Relaxed structures from a DFT study of Ba in place of Pb at the 180° domain wall on (100) in tetragonal PbTiO3

They can include metastable forms and reference structures, such as a clean host or a free molecule. Learned potentials proposed many of the starting structures, and made any amorphous part.

The defect with the wall at one place (BaO108Pb35Ti36), relaxed in r2SCAN+rVV10:
180
Lattice="8.2658 0 0 0 7.8106 0 0.0004 0.0001 35.1343" pbc="T T T"
Pb 4.1 0.194 0.009
Pb 8.238 0.194 0.01
O 2.035 1.868 0.008
O 6.169 1.868 0.008
Pb 4.101 4.1 0.01
Pb 8.238 4.099 0.008
O 2.037 5.771 0.009
O 6.167 5.773 0.008
O 0.074 1.921 1.928
O 4.207 1.92 1.926
O 0.074 5.826 1.927
O 4.207 5.827 1.928
Ti 1.886 2.008 1.951
Ti 6.018 2.008 1.951
O 2.146 3.88 1.971
O 6.277 3.88 1.971
Ti 1.886 5.913 1.951
Ti 6.018 5.913 1.952
O 2.145 7.785 1.969
O 6.278 7.785 1.97
Pb 3.767 0.033 3.909
Pb 7.9 0.034 3.908
O 2.186 1.924 3.909
O 6.318 1.924 3.909
Pb 3.767 3.939 3.909
Pb 7.9 3.939 3.908
O 2.186 5.831 3.91
O 6.319 5.83 3.909
O 0.092 1.934 5.858
O 4.225 1.933 5.859
Ti 1.865 1.959 5.859
Ti 5.997 1.959 5.859
O 2.188 3.891 5.858
O 6.32 3.89 5.857
O 0.092 5.839 5.858
O 4.226 5.839 5.858
Ti 1.864 5.864 5.859
Ti 5.998 5.864 5.859
O 2.187 7.796 5.858
O 6.321 7.796 5.858
Pb 3.768 0.034 7.81
Pb 7.9 0.035 7.81
O 2.186 1.925 7.806
O 6.319 1.926 7.806
Pb 3.768 3.939 7.809
Pb 7.9 3.939 7.809
O 2.186 5.83 7.807
O 6.319 5.829 7.806
O 2.146 3.88 9.746
O 6.278 3.88 9.746
O 2.145 7.785 9.745
O 6.278 7.785 9.744
O 0.074 1.921 9.788
O 4.207 1.921 9.789
Ti 1.886 2.008 9.766
Ti 6.019 2.008 9.766
O 0.073 5.825 9.789
O 4.207 5.826 9.788
Ti 1.885 5.913 9.766
Ti 6.02 5.914 9.766
Pb 4.104 0.195 11.709
Pb 8.243 0.196 11.712
O 2.034 1.868 11.708
O 6.167 1.866 11.709
Pb 4.101 4.101 11.706
Pb 8.241 4.101 11.711
O 2.035 5.772 11.708
O 6.166 5.774 11.709
O 3.998 1.921 13.627
O 8.13 1.921 13.626
Ti 6.318 2.008 13.648
O 3.998 5.827 13.628
O 8.13 5.827 13.625
Ti 6.318 5.913 13.648
Ti 2.186 2.007 13.653
O 1.926 3.88 13.67
O 6.059 3.88 13.671
Ti 2.186 5.912 13.653
O 1.926 7.786 13.667
O 6.058 7.785 13.672
Pb 0.305 0.028 15.609
Pb 4.436 0.029 15.61
O 1.886 1.925 15.608
O 6.019 1.927 15.61
Pb 0.306 3.933 15.611
Pb 4.436 3.935 15.607
O 1.886 5.833 15.608
O 6.019 5.832 15.611
O 3.978 1.937 17.557
O 8.112 1.933 17.552
Ti 2.206 1.953 17.563
Ti 6.342 1.95 17.553
O 1.889 3.892 17.554
O 6.014 3.892 17.56
O 3.978 5.842 17.557
O 8.112 5.846 17.552
Ti 2.205 5.854 17.563
Ti 6.343 5.856 17.553
O 1.886 7.797 17.561
O 6.016 7.797 17.56
O 1.89 1.943 19.509
O 6.01 1.938 19.509
Pb 0.319 3.9 19.536
Pb 4.415 3.901 19.49
O 1.891 5.838 19.509
O 6.01 5.843 19.509
Pb 0.32 7.807 19.506
Pb 4.431 7.805 19.507
Ti 6.319 1.961 21.446
O 1.89 3.892 21.447
Ti 6.319 5.831 21.446
O 1.922 7.798 21.434
Ti 2.22 1.931 21.482
O 3.994 1.937 21.47
O 8.097 1.947 21.461
O 6.005 3.893 21.467
O 3.994 5.847 21.47
O 8.097 5.837 21.462
Ti 2.22 5.86 21.481
O 6.043 7.798 21.485
O 6.041 1.919 23.425
O 1.928 1.98 23.424
Pb 0.333 3.896 23.427
Pb 4.426 3.898 23.426
O 1.928 5.804 23.425
O 6.041 5.865 23.424
Ba 0.037 7.799 23.425
Pb 4.416 7.802 23.425
Ti 2.22 1.931 25.369
O 3.994 1.937 25.38
O 8.097 1.948 25.387
Ti 6.32 1.961 25.404
O 1.89 3.892 25.4
O 6.004 3.893 25.381
O 3.993 5.846 25.38
Ti 6.319 5.831 25.405
O 8.097 5.837 25.386
Ti 2.22 5.861 25.37
O 1.922 7.798 25.415
O 6.043 7.798 25.364
O 1.89 1.943 27.34
O 6.01 1.939 27.34
Pb 0.32 3.899 27.317
O 1.891 5.837 27.34
O 6.01 5.842 27.34
Pb 0.32 7.806 27.346
Pb 4.431 7.806 27.344
Pb 4.415 3.901 27.361
O 3.979 1.937 29.293
O 8.112 1.933 29.297
Ti 2.206 1.952 29.289
Ti 6.342 1.951 29.298
O 1.889 3.891 29.296
O 6.014 3.892 29.29
O 3.978 5.842 29.293
O 8.112 5.846 29.297
Ti 2.206 5.854 29.289
Ti 6.343 5.856 29.298
O 1.886 7.797 29.287
O 6.016 7.797 29.289
Pb 0.306 0.029 31.243
Pb 4.436 0.029 31.243
O 1.886 1.924 31.241
O 6.019 1.926 31.24
Pb 0.306 3.934 31.24
Pb 4.436 3.935 31.246
O 1.886 5.834 31.241
O 6.019 5.832 31.24
O 3.998 1.921 33.223
O 8.131 1.922 33.224
Ti 2.186 2.007 33.199
Ti 6.319 2.007 33.203
O 1.926 3.88 33.179
O 6.059 3.88 33.179
O 3.998 5.826 33.222
O 8.131 5.827 33.225
Ti 2.186 5.913 33.199
Ti 6.319 5.913 33.203
O 1.927 7.785 33.183
O 6.059 7.785 33.178

The defect with the wall at one place (BaO108Pb35Ti36), relaxed in r2SCAN+rVV10:
180
Lattice="8.2658 0 0 0 7.8106 0 0.0004 0.0001 35.1343" pbc="T T T"
Pb 4.108 0.195 -0.001
Pb 8.236 0.195 0
O 2.041 1.866 -0.001
O 6.173 1.869 -0.002
Pb 4.108 4.101 -0.002
Pb 8.235 4.1 0.001
O 2.041 5.773 -0.001
O 6.173 5.77 -0.002
O 0.079 1.921 1.916
O 4.211 1.921 1.919
Ti 1.89 2.007 1.939
Ti 6.023 2.007 1.943
O 0.079 5.827 1.916
O 4.211 5.826 1.919
Ti 1.89 5.912 1.939
Ti 6.023 5.912 1.943
O 2.15 3.88 1.962
O 6.283 3.88 1.962
O 2.151 7.785 1.962
O 6.282 7.785 1.957
Pb 3.774 0.029 3.9
Pb 7.904 0.028 3.899
O 2.19 1.926 3.901
O 6.323 1.924 3.899
Pb 3.773 3.934 3.897
Pb 7.903 3.934 3.901
O 2.19 5.831 3.901
O 6.324 5.834 3.899
O 0.097 1.933 5.843
Ti 1.866 1.95 5.843
O 4.231 1.937 5.848
O 6.32 3.892 5.844
O 0.097 5.846 5.843
O 4.231 5.842 5.848
Ti 1.866 5.855 5.843
Ti 6.004 1.951 5.853
O 2.195 3.891 5.851
Ti 6.004 5.853 5.853
O 2.193 7.797 5.851
O 6.323 7.797 5.853
O 2.199 1.938 7.8
O 6.319 1.944 7.8
Pb 3.794 3.899 7.78
Pb 7.89 3.898 7.827
O 2.199 5.843 7.8
O 6.318 5.838 7.8
Pb 3.779 7.804 7.796
Pb 7.889 7.804 7.796
Ti 1.89 1.959 9.736
O 6.32 3.892 9.739
Ti 1.89 5.83 9.736
O 6.287 7.797 9.725
O 0.112 1.947 9.753
O 4.215 1.938 9.76
Ti 5.989 1.93 9.772
O 2.204 3.893 9.757
O 0.112 5.838 9.753
O 4.215 5.846 9.76
Ti 5.988 5.859 9.772
O 2.167 7.798 9.776
O 2.167 1.92 11.715
O 6.281 1.98 11.715
Pb 3.783 3.896 11.716
Pb 7.877 3.894 11.716
O 6.281 5.804 11.715
O 2.168 5.864 11.715
Pb 3.792 7.801 11.716
Ba 8.173 7.799 11.715
O 0.112 1.947 13.678
O 4.215 1.937 13.67
Ti 5.988 1.929 13.659
Ti 1.89 1.96 13.695
O 2.204 3.892 13.673
O 6.319 3.892 13.691
O 0.112 5.837 13.677
Ti 1.89 5.83 13.695
O 4.215 5.846 13.67
Ti 5.988 5.859 13.659
O 2.166 7.797 13.654
O 6.287 7.797 13.705
O 2.198 1.938 15.631
O 6.318 1.943 15.631
Pb 7.889 3.899 15.605
O 2.198 5.843 15.631
O 6.318 5.837 15.63
Pb 3.778 7.805 15.636
Pb 7.888 7.806 15.636
Pb 3.794 3.9 15.652
O 0.096 1.932 17.587
O 4.23 1.937 17.582
Ti 1.866 1.95 17.588
Ti 6.002 1.952 17.578
O 2.194 3.892 17.579
O 6.319 3.891 17.586
O 0.095 5.846 17.587
O 4.23 5.841 17.582
Ti 1.865 5.855 17.588
Ti 6.003 5.853 17.578
O 2.192 7.796 17.578
O 6.322 7.796 17.577
Pb 3.772 0.028 19.532
Pb 7.902 0.029 19.532
O 2.189 1.926 19.529
O 6.322 1.923 19.531
Pb 3.772 3.935 19.535
Pb 7.901 3.933 19.531
O 2.189 5.832 19.529
O 6.322 5.834 19.531
O 0.078 1.921 21.513
O 4.209 1.92 21.512
Ti 1.89 2.007 21.492
Ti 6.021 2.006 21.488
O 2.148 3.88 21.468
O 6.282 3.879 21.468
O 0.077 5.827 21.514
O 4.21 5.826 21.511
Ti 1.888 5.912 21.492
Ti 6.022 5.912 21.488
O 2.15 7.785 21.468
O 6.28 7.785 21.473
Pb 4.108 0.194 23.432
Pb 8.236 0.195 23.432
O 2.039 1.867 23.431
O 6.17 1.868 23.432
Pb 4.109 4.101 23.435
Pb 8.236 4.099 23.431
O 2.039 5.773 23.431
O 6.171 5.77 23.432
O 4.001 1.92 25.351
O 8.133 1.92 25.351
Ti 2.189 2.008 25.375
Ti 6.321 2.008 25.375
O 1.929 3.879 25.394
O 6.061 3.88 25.394
O 4 5.825 25.351
O 8.134 5.825 25.35
Ti 2.188 5.913 25.375
Ti 6.323 5.913 25.375
O 1.928 7.785 25.394
O 6.062 7.784 25.393
Pb 0.308 0.035 27.333
Pb 4.441 0.033 27.332
O 1.889 1.924 27.334
O 6.022 1.924 27.333
Pb 0.308 3.938 27.332
Pb 4.44 3.94 27.333
O 1.889 5.829 27.333
O 6.022 5.83 27.333
O 3.983 1.933 29.282
O 8.115 1.933 29.282
Ti 2.211 1.959 29.283
Ti 6.343 1.959 29.283
O 1.888 3.89 29.282
O 6.02 3.89 29.282
O 3.982 5.838 29.282
O 8.116 5.838 29.282
Ti 2.21 5.864 29.283
Ti 6.344 5.864 29.283
O 1.888 7.795 29.282
O 6.02 7.795 29.282
Pb 0.308 0.034 31.234
Pb 4.441 0.033 31.234
O 1.89 1.924 31.231
O 6.023 1.924 31.231
Pb 0.308 3.939 31.234
Pb 4.44 3.939 31.234
O 1.89 5.829 31.231
O 6.023 5.83 31.231
O 4.002 1.92 33.213
O 8.135 1.92 33.213
Ti 2.19 2.008 33.191
Ti 6.323 2.007 33.19
O 1.93 3.879 33.17
O 6.063 3.879 33.169
O 4.002 5.825 33.213
O 8.135 5.825 33.214
Ti 2.19 5.913 33.19
Ti 6.323 5.912 33.191
O 1.93 7.784 33.169
O 6.063 7.785 33.171

The defect with the wall at one place (BaO108Pb35Ti36), relaxed in r2SCAN+rVV10:
180
Lattice="8.2658 0 0 0 7.8106 0 0.0004 0.0001 35.1343" pbc="T T T"
Pb 4.104 0.197 -0.001
Pb 8.236 0.197 0
O 2.032 1.869 0.001
O 6.166 1.869 0.001
Pb 4.103 4.102 0
Pb 8.235 4.103 0
O 2.033 5.775 0.001
O 6.166 5.774 0.001
O 0.072 1.922 1.922
O 4.205 1.923 1.92
Ti 1.884 2.01 1.944
Ti 6.017 2.01 1.944
O 0.072 5.828 1.921
O 4.205 5.827 1.921
Ti 1.885 5.915 1.943
Ti 6.017 5.915 1.944
O 2.144 3.882 1.964
O 6.276 3.881 1.963
O 2.144 7.787 1.965
O 6.276 7.787 1.964
Pb 3.766 0.036 3.9
Pb 7.898 0.035 3.899
O 2.186 1.928 3.903
O 6.316 1.927 3.903
Pb 3.765 3.939 3.899
Pb 7.899 3.94 3.9
O 2.185 5.831 3.903
O 6.317 5.831 3.903
O 0.09 1.937 5.847
O 0.091 5.84 5.849
Ti 1.863 5.865 5.849
O 2.188 7.798 5.849
O 4.225 1.937 5.854
Ti 1.861 1.959 5.852
Ti 5.998 1.96 5.851
O 2.186 3.893 5.855
O 6.32 3.892 5.854
O 4.224 5.84 5.852
Ti 5.997 5.864 5.852
O 6.318 7.797 5.85
Pb 3.768 0.032 7.794
Pb 7.891 0.027 7.799
O 2.183 1.923 7.801
O 6.321 1.926 7.8
Pb 3.766 3.935 7.795
Pb 7.895 3.937 7.807
O 2.186 5.84 7.802
O 6.321 5.834 7.799
O 2.157 3.885 9.737
O 6.27 3.884 9.731
O 6.301 7.786 9.74
O 0.075 1.917 9.791
O 4.209 1.922 9.777
Ti 1.88 1.999 9.763
Ti 6.016 2.014 9.76
O 0.079 5.84 9.781
O 4.212 5.833 9.786
Ti 1.877 5.907 9.755
Ti 6.019 5.897 9.767
O 2.166 7.791 9.758
Pb 4.004 0.172 11.663
Pb 8.133 0.178 11.659
O 2.082 1.9 11.695
O 6.176 1.856 11.7
Pb 4.002 4.069 11.675
O 2.063 5.758 11.701
O 6.188 5.805 11.702
Pb 0.035 4.08 11.785
O 4.017 1.923 13.646
O 8.12 1.945 13.613
Ti 6.294 2.023 13.628
O 1.93 3.877 13.635
O 4.022 5.826 13.638
O 8.123 5.811 13.636
Ti 6.287 5.891 13.617
O 1.983 7.786 13.636
Ti 2.203 1.988 13.676
O 6.054 3.885 13.67
Ti 2.207 5.928 13.675
O 6.11 7.782 13.706
Ba 0.036 0.004 15.6
Pb 4.423 0.034 15.614
O 6.051 1.915 15.618
O 1.933 1.972 15.615
Pb 0.328 3.924 15.622
Pb 4.434 3.941 15.616
O 1.932 5.797 15.612
O 6.045 5.848 15.625
Ti 2.222 1.937 17.555
O 3.997 1.936 17.564
Ti 6.324 1.968 17.591
O 8.102 1.952 17.577
O 1.892 3.894 17.59
O 6.008 3.895 17.579
O 3.996 5.846 17.567
Ti 6.324 5.84 17.587
O 8.104 5.839 17.565
Ti 2.222 5.869 17.563
O 1.925 7.799 17.604
O 6.048 7.8 17.557
O 1.893 1.947 19.529
O 6.012 1.94 19.531
Pb 0.321 3.897 19.505
Pb 4.42 3.901 19.549
O 1.893 5.84 19.528
O 6.014 5.847 19.531
Pb 0.321 7.807 19.533
Pb 4.435 7.806 19.534
Ti 2.208 1.946 21.475
O 3.979 1.942 21.479
Ti 6.345 1.944 21.484
O 8.113 1.938 21.481
O 1.891 3.895 21.487
O 6.017 3.895 21.481
Ti 2.207 5.847 21.476
O 3.978 5.847 21.478
Ti 6.346 5.85 21.482
O 8.114 5.852 21.483
O 1.888 7.8 21.477
O 6.018 7.8 21.481
O 1.885 1.939 23.433
O 6.019 1.942 23.431
Pb 0.306 3.898 23.429
Pb 4.436 3.898 23.433
O 1.886 5.849 23.433
O 6.018 5.847 23.431
Pb 0.305 7.803 23.431
Pb 4.436 7.803 23.431
Ti 2.208 1.945 25.381
O 3.978 1.942 25.382
Ti 6.341 1.945 25.384
O 8.111 1.942 25.384
O 1.885 3.895 25.382
O 6.018 3.895 25.383
O 3.978 5.847 25.383
O 8.111 5.847 25.384
Ti 2.208 5.851 25.382
Ti 6.342 5.85 25.384
O 1.886 7.8 25.386
O 6.018 7.8 25.383
O 1.884 1.941 27.334
O 6.017 1.94 27.334
Pb 0.304 3.902 27.332
Pb 4.436 3.902 27.333
O 1.884 5.844 27.335
O 6.017 5.845 27.334
Pb 0.305 7.808 27.333
Pb 4.436 7.808 27.332
O 3.978 1.939 29.29
O 8.111 1.939 29.29
Ti 2.207 1.953 29.286
Ti 6.34 1.953 29.287
O 1.884 3.894 29.285
O 6.016 3.894 29.284
O 3.978 5.844 29.29
O 8.111 5.844 29.29
Ti 2.207 5.858 29.286
Ti 6.34 5.858 29.287
O 1.884 7.799 29.284
O 6.016 7.799 29.284
Pb 0.303 0.031 31.234
Pb 4.436 0.031 31.234
O 1.885 1.928 31.234
O 6.018 1.928 31.234
Pb 0.303 3.937 31.234
Pb 4.436 3.937 31.234
O 1.885 5.834 31.234
O 6.018 5.834 31.234
O 3.996 1.923 33.218
O 8.129 1.923 33.217
Ti 2.184 2.009 33.193
Ti 6.318 2.009 33.193
O 1.925 3.882 33.174
O 6.058 3.882 33.173
O 3.996 5.829 33.217
O 8.129 5.829 33.217
Ti 2.184 5.915 33.193
Ti 6.318 5.915 33.194
O 1.925 7.787 33.174
O 6.057 7.788 33.174

The defect with the wall at one place (BaO108Pb35Ti36), relaxed in r2SCAN+rVV10:
180
Lattice="8.2658 0 0 0 7.8106 0 0.0004 0.0001 35.1343" pbc="T T T"
Pb 4.102 0.198 0.004
Pb 8.234 0.198 0.004
O 2.04 1.871 0
O 6.173 1.871 0
Pb 4.102 4.103 0.004
Pb 8.234 4.103 0.004
O 2.04 5.776 0
O 6.173 5.777 0
O 0.077 1.925 1.918
O 4.21 1.925 1.919
Ti 1.889 2.011 1.944
Ti 6.022 2.011 1.944
O 0.077 5.83 1.919
O 4.21 5.83 1.918
Ti 1.889 5.916 1.944
Ti 6.021 5.916 1.944
O 2.149 3.884 1.962
O 6.282 3.884 1.96
O 2.149 7.789 1.962
O 6.282 7.789 1.962
Pb 3.77 0.033 3.904
Pb 7.902 0.033 3.904
O 2.189 1.93 3.902
O 6.32 1.931 3.901
Pb 3.77 3.938 3.904
Pb 7.902 3.938 3.905
O 2.189 5.836 3.902
O 6.32 5.834 3.901
O 0.095 1.941 5.845
O 4.228 1.941 5.848
O 0.095 5.846 5.844
O 4.228 5.846 5.848
O 6.322 7.801 5.849
Ti 1.865 1.954 5.851
Ti 5.999 1.954 5.852
O 2.189 3.896 5.851
O 6.322 3.896 5.853
Ti 1.866 5.86 5.85
Ti 5.999 5.86 5.852
O 2.189 7.801 5.852
Pb 3.769 0.001 7.806
Pb 7.9 -0.001 7.805
O 2.187 1.942 7.802
O 6.324 1.939 7.801
Pb 3.768 3.905 7.803
Pb 7.9 3.906 7.807
O 2.187 5.846 7.802
O 6.324 5.849 7.801
O 6.317 3.896 9.746
O 0.092 1.94 9.759
O 4.227 1.941 9.755
Ti 1.863 1.95 9.755
Ti 5.999 1.954 9.758
O 2.189 3.896 9.753
O 0.095 5.85 9.76
O 4.226 5.847 9.751
Ti 1.865 5.857 9.753
Ti 5.996 5.853 9.759
O 2.187 7.801 9.751
O 6.323 7.801 9.754
Pb 3.767 0.023 11.709
Pb 7.888 0.013 11.697
O 2.195 1.936 11.701
O 6.314 1.937 11.702
Pb 3.775 3.913 11.693
Pb 7.902 3.92 11.727
O 2.195 5.842 11.702
O 6.309 5.84 11.703
O 2.176 3.892 13.646
O 6.249 3.89 13.642
O 6.274 7.793 13.638
O 4.203 1.917 13.679
O 0.089 1.98 13.665
Ti 1.892 1.992 13.664
Ti 6.009 1.99 13.671
O 0.094 5.81 13.67
O 4.195 5.848 13.7
Ti 1.905 5.873 13.652
Ti 5.999 5.883 13.669
O 2.131 7.792 13.665
Ba 8.232 0.018 15.614
Pb 4.121 0.14 15.613
O 2.048 1.928 15.619
O 6.128 1.912 15.616
Pb 0.024 4 15.643
Pb 4.131 4.015 15.624
O 2.001 5.796 15.628
O 6.173 5.811 15.608
O 3.995 1.921 17.549
O 4.003 5.846 17.528
Ti 2.193 1.982 17.56
Ti 6.305 1.992 17.569
O 8.106 1.986 17.561
O 1.929 3.891 17.587
O 6.009 3.893 17.576
O 8.103 5.805 17.555
Ti 2.203 5.886 17.565
Ti 6.293 5.872 17.579
O 1.923 7.794 17.592
O 6.066 7.793 17.573
Pb 0.313 0.012 19.541
Pb 4.438 0.021 19.531
O 1.885 1.938 19.529
O 6.005 1.941 19.53
Pb 0.302 3.916 19.516
Pb 4.426 3.912 19.549
O 1.891 5.84 19.527
O 6.005 5.838 19.529
O 3.975 1.941 21.476
Ti 6.339 1.949 21.48
O 8.109 1.94 21.472
Ti 2.203 1.951 21.476
O 1.886 3.896 21.483
O 6.013 3.896 21.48
O 3.976 5.848 21.48
Ti 2.206 5.852 21.477
Ti 6.338 5.855 21.481
O 8.108 5.851 21.472
O 1.879 7.801 21.476
O 6.015 7.802 21.476
O 1.88 1.94 23.43
O 6.016 1.942 23.429
Pb 0.303 3.901 23.433
Pb 4.434 3.901 23.436
O 6.017 5.849 23.429
O 1.88 5.85 23.43
Pb 0.302 7.805 23.434
Pb 4.434 7.806 23.434
Ti 2.206 1.946 25.382
O 3.976 1.943 25.379
Ti 6.34 1.946 25.383
O 8.11 1.944 25.382
O 1.883 3.896 25.378
O 6.016 3.896 25.38
O 3.977 5.848 25.379
O 8.11 5.848 25.382
Ti 2.206 5.851 25.382
Ti 6.34 5.852 25.384
O 1.883 7.801 25.382
O 6.016 7.802 25.38
O 1.884 1.943 27.332
O 6.016 1.942 27.332
Pb 0.304 3.902 27.335
Pb 4.437 3.902 27.335
O 1.884 5.846 27.332
O 6.016 5.847 27.332
Pb 0.304 7.808 27.335
Pb 4.437 7.808 27.335
O 3.979 1.941 29.287
O 8.112 1.94 29.287
Ti 2.208 1.953 29.287
Ti 6.341 1.953 29.287
O 1.885 3.895 29.282
O 6.018 3.895 29.281
O 3.979 5.846 29.288
O 8.112 5.846 29.287
Ti 2.208 5.858 29.287
Ti 6.341 5.859 29.287
O 1.885 7.8 29.281
O 6.018 7.8 29.281
Pb 0.306 0.032 31.237
Pb 4.438 0.032 31.237
O 1.888 1.929 31.232
O 6.021 1.93 31.232
Pb 0.306 3.937 31.237
Pb 4.438 3.937 31.237
O 1.888 5.835 31.232
O 6.021 5.835 31.232
O 4 1.924 33.214
O 8.133 1.924 33.215
Ti 2.188 2.01 33.194
Ti 6.321 2.01 33.194
O 1.929 3.883 33.17
O 6.062 3.883 33.171
O 4 5.83 33.215
O 8.133 5.83 33.214
Ti 2.188 5.915 33.194
Ti 6.321 5.916 33.194
O 1.929 7.789 33.171
O 6.062 7.789 33.17

The defect with the wall at one place (BaO108Pb35Ti36), relaxed in r2SCAN+rVV10:
180
Lattice="8.2658 0 0 0 7.8106 0 0.0004 0.0001 35.1343" pbc="T T T"
Pb 4.104 0.195 0.003
Pb 8.235 0.195 0.005
O 2.044 1.869 0
O 6.176 1.867 0
Pb 4.104 4.101 0.003
Pb 8.236 4.1 0.004
O 2.044 5.773 0
O 6.176 5.774 0
O 0.08 1.922 1.917
O 4.213 1.922 1.918
Ti 1.891 2.008 1.943
Ti 6.024 2.008 1.944
O 0.08 5.827 1.917
O 4.213 5.827 1.918
Ti 1.891 5.913 1.943
Ti 6.024 5.913 1.944
O 2.152 3.881 1.962
O 6.285 3.881 1.96
O 2.152 7.786 1.961
O 6.284 7.786 1.961
Pb 3.772 0.029 3.904
Pb 7.904 0.029 3.904
O 2.191 1.927 3.901
O 6.323 1.928 3.901
Pb 3.772 3.935 3.904
Pb 7.904 3.934 3.905
O 2.191 5.833 3.901
O 6.323 5.831 3.901
O 0.097 1.938 5.844
O 4.229 1.938 5.846
Ti 1.867 1.951 5.849
O 0.097 5.843 5.845
O 4.229 5.843 5.846
Ti 1.867 5.856 5.849
O 6.323 7.798 5.848
Ti 6 1.951 5.852
O 2.191 3.893 5.851
O 6.324 3.893 5.852
Ti 6.001 5.856 5.852
O 2.191 7.798 5.851
O 2.189 1.939 7.801
O 6.323 1.936 7.801
Pb 3.771 3.902 7.803
Pb 7.901 3.901 7.808
O 2.19 5.844 7.801
O 6.323 5.846 7.801
Pb 3.771 7.806 7.805
Pb 7.902 7.806 7.806
O 6.317 3.893 9.745
O 0.094 1.936 9.752
Ti 1.863 1.945 9.75
O 4.228 1.94 9.754
Ti 5.999 1.947 9.759
O 2.191 3.894 9.751
O 0.093 5.849 9.75
O 4.229 5.845 9.754
Ti 6.001 5.848 9.758
Ti 1.862 5.85 9.752
O 2.19 7.799 9.751
O 6.32 7.798 9.755
Pb 7.887 0 11.703
O 2.195 1.938 11.702
O 6.314 1.944 11.704
Pb 3.787 3.903 11.686
Pb 7.886 3.899 11.73
O 2.194 5.845 11.702
O 6.314 5.837 11.705
Pb 3.773 7.808 11.702
Ti 1.882 1.969 13.643
O 6.315 3.892 13.643
Ti 1.883 5.84 13.648
O 6.282 7.797 13.629
O 0.105 1.948 13.655
O 4.21 1.934 13.669
Ti 5.985 1.938 13.679
O 2.198 3.893 13.653
O 0.102 5.838 13.668
O 4.211 5.845 13.665
Ti 5.984 5.869 13.672
O 2.158 7.798 13.675
Pb 3.783 0.033 15.622
Ba 8.17 0.003 15.635
O 2.155 1.914 15.614
O 6.274 1.97 15.618
Pb 3.772 3.94 15.619
Pb 7.878 3.924 15.614
O 2.161 5.847 15.608
O 6.275 5.797 15.621
O 2.094 7.782 17.527
O 0.086 1.948 17.619
O 4.188 1.921 17.584
Ti 1.911 2.019 17.606
Ti 6.002 1.983 17.558
O 2.152 3.885 17.563
O 6.273 3.877 17.596
O 0.083 5.809 17.596
O 4.183 5.828 17.593
Ti 1.919 5.886 17.617
Ti 5.997 5.924 17.559
O 6.222 7.786 17.599
Pb 8.176 4.069 19.449
O 2.029 1.858 19.533
O 6.116 1.907 19.538
O 2.013 5.811 19.531
O 6.14 5.758 19.532
Pb 0.087 0.162 19.581
Pb 4.208 0.16 19.573
Pb 4.215 4.053 19.561
O 8.131 1.918 21.439
O 3.994 5.835 21.446
O 3.996 1.922 21.458
Ti 2.189 2.011 21.474
Ti 6.327 1.992 21.47
O 1.935 3.884 21.501
O 6.047 3.885 21.495
O 8.126 5.841 21.45
Ti 2.188 5.891 21.467
Ti 6.329 5.901 21.478
O 1.903 7.786 21.492
O 6.039 7.791 21.471
Pb 0.316 0.02 23.437
Pb 4.438 0.025 23.441
O 1.884 1.927 23.433
O 6.025 1.924 23.431
Pb 0.311 3.931 23.43
Pb 4.441 3.928 23.441
O 1.885 5.836 23.434
O 6.021 5.841 23.431
O 3.981 1.937 25.374
O 8.116 1.939 25.382
Ti 2.209 1.952 25.382
Ti 6.346 1.951 25.38
O 1.887 3.892 25.38
O 6.02 3.892 25.378
O 3.982 5.843 25.376
O 8.115 5.841 25.38
Ti 2.211 5.856 25.381
Ti 6.345 5.857 25.383
O 1.888 7.797 25.383
O 6.02 7.798 25.385
Pb 0.31 0.001 27.337
Pb 4.442 0.002 27.336
O 1.889 1.938 27.332
O 6.019 1.938 27.332
Pb 0.308 3.907 27.336
Pb 4.442 3.906 27.337
O 1.888 5.841 27.333
O 6.021 5.841 27.332
O 3.984 1.937 29.288
O 8.116 1.937 29.287
Ti 2.213 1.953 29.287
Ti 6.345 1.953 29.287
O 1.89 3.892 29.282
O 6.022 3.892 29.281
O 3.984 5.842 29.288
O 8.116 5.842 29.287
Ti 2.213 5.858 29.287
Ti 6.345 5.858 29.288
O 1.89 7.797 29.281
O 6.022 7.797 29.28
Pb 0.309 0.031 31.237
Pb 4.442 0.032 31.237
O 1.892 1.926 31.232
O 6.025 1.927 31.232
Pb 0.309 3.937 31.237
Pb 4.442 3.936 31.237
O 1.892 5.832 31.232
O 6.025 5.832 31.232
O 4.004 1.921 33.214
O 8.137 1.921 33.214
Ti 2.192 2.008 33.194
Ti 6.325 2.008 33.193
O 1.933 3.881 33.17
O 6.066 3.881 33.171
O 4.004 5.827 33.214
O 8.137 5.827 33.214
Ti 2.192 5.913 33.193
Ti 6.325 5.914 33.194
O 1.933 7.786 33.17
O 6.066 7.786 33.17
